Relaxed point defects in Al3FeBe2O8 (P21/m)

Each is one defect in a periodic cell, named by the atoms that it adds and removes. Nearby atoms may have rearranged, and its site needn't be the most stable one. Unless it was free, the lattice is the bulk crystal's, which may come from another functional.

One O vacancy (Al24Be16Fe8O63), relaxed in r2SCAN+U:
111
Lattice="-0.0173 -5.5523 8.9344 0.0173 -5.5523 -8.9344 9.5772 16.6568 0.015" pbc="T T T"
O 8.79 9.715 -7.946
O 4.206 1.363 -7.8
O 1.496 -2.822 -7.721
Be 0.871 -4.161 -7.005
Al 2.155 -1.405 -6.745
Al 4.796 2.757 -6.696
Al 7.548 7.079 -6.547
Be 8.767 9.771 -6.374
O 3.241 -0.173 -5.617
O 5.376 4.185 -5.61
O 8.102 8.463 -5.595
O 0.808 -4.15 -5.421
Al 0.011 -5.532 -4.454
Fe 2.624 1.358 -4.498
Fe 6.957 4.156 -4.429
Be 5.682 1.383 -4.13
Be 5.722 6.922 -4.132
O 8.793 9.742 -3.476
O 8.932 6.937 -3.354
O 1.511 -5.47 -3.257
O 1.508 -2.834 -3.273
O 1.512 0.069 -3.295
O 4.195 1.385 -3.345
O 6.34 2.649 -3.331
O 6.371 5.679 -3.318
O 6.364 8.191 -3.334
O 8.93 12.514 -3.321
O 3.946 -1.413 -3.247
O 3.955 4.183 -3.232
Be 0.828 -4.155 -2.515
Al 4.766 2.794 -2.257
Al 2.171 -1.375 -2.249
Al 4.756 -0.012 -2.23
Al 4.812 5.558 -2.224
Al 7.451 6.95 -2.193
Be 8.747 9.731 -1.904
O 5.643 1.399 -1.259
O 3.216 -0.19 -1.179
O 3.251 2.963 -1.17
O 8.068 5.475 -1.173
O 5.664 6.944 -1.232
O 8.131 8.376 -1.228
O 8.078 11.068 -1.181
O 0.662 -6.923 -1.123
O 3.238 -2.674 -1.139
O 0.647 -1.391 -1.135
O 5.405 4.157 -1.118
O 0.789 -4.159 -0.95
Be 3.887 -1.385 -0.336
Be 3.899 4.167 -0.335
Fe 2.615 1.383 -0.056
Al 0.012 -8.332 -0.004
Fe 2.62 -4.172 -0.035
Al -0.001 -2.769 -0.003
Al 0.025 0.014 0.009
Fe 6.992 4.205 0.013
Fe 6.941 9.573 -0.033
Al 9.544 11.097 0.016
Be 5.562 1.652 0.216
Be 5.681 6.927 0.345
O 8.762 9.719 0.974
O 4.371 1.279 1.128
O 6.428 2.548 1.145
O 1.503 -5.483 1.186
O 1.496 -2.849 1.189
O 1.471 0.032 1.228
O 3.97 4.11 1.238
O 6.342 5.658 1.154
O 8.915 6.94 1.154
O 6.33 8.152 1.199
O 8.912 12.501 1.165
O 3.949 -1.376 1.253
Be 0.854 -4.173 1.93
Al 2.103 -1.4 2.204
Al 4.789 5.528 2.238
Al 4.813 2.745 2.257
Al 7.413 6.953 2.274
Al 4.6 -0.003 2.356
Be 8.728 9.719 2.522
O 5.704 1.316 3.195
O 5.618 6.917 3.247
O 8.034 11.057 3.24
O 0.634 -6.925 3.34
O 3.214 -2.656 3.327
O 3.255 2.855 3.317
O 5.395 4.129 3.343
O 8.065 5.509 3.308
O 8.053 8.416 3.3
O 0.642 -1.379 3.359
O 3.152 -0.148 3.384
O 0.786 -4.153 3.496
Be 3.892 4.13 4.131
Be 3.844 -1.42 4.162
Al -0.005 -5.546 4.46
Al 0.018 -2.753 4.5
Fe 2.585 1.412 4.496
Fe 6.951 4.199 4.548
Al 9.56 8.341 4.476
O 8.758 9.733 5.435
O 4.214 1.382 5.578
O 6.325 5.693 5.628
O 1.504 -2.842 5.657
Be 0.829 -4.166 6.413
Al 2.15 -1.391 6.702
Al 4.782 2.776 6.706
Al 7.414 6.937 6.746
Be 8.732 9.721 7.01
O 3.241 -0.111 7.797
O 5.338 4.179 7.804
O 8.054 8.404 7.757
O 0.723 -4.173 7.95
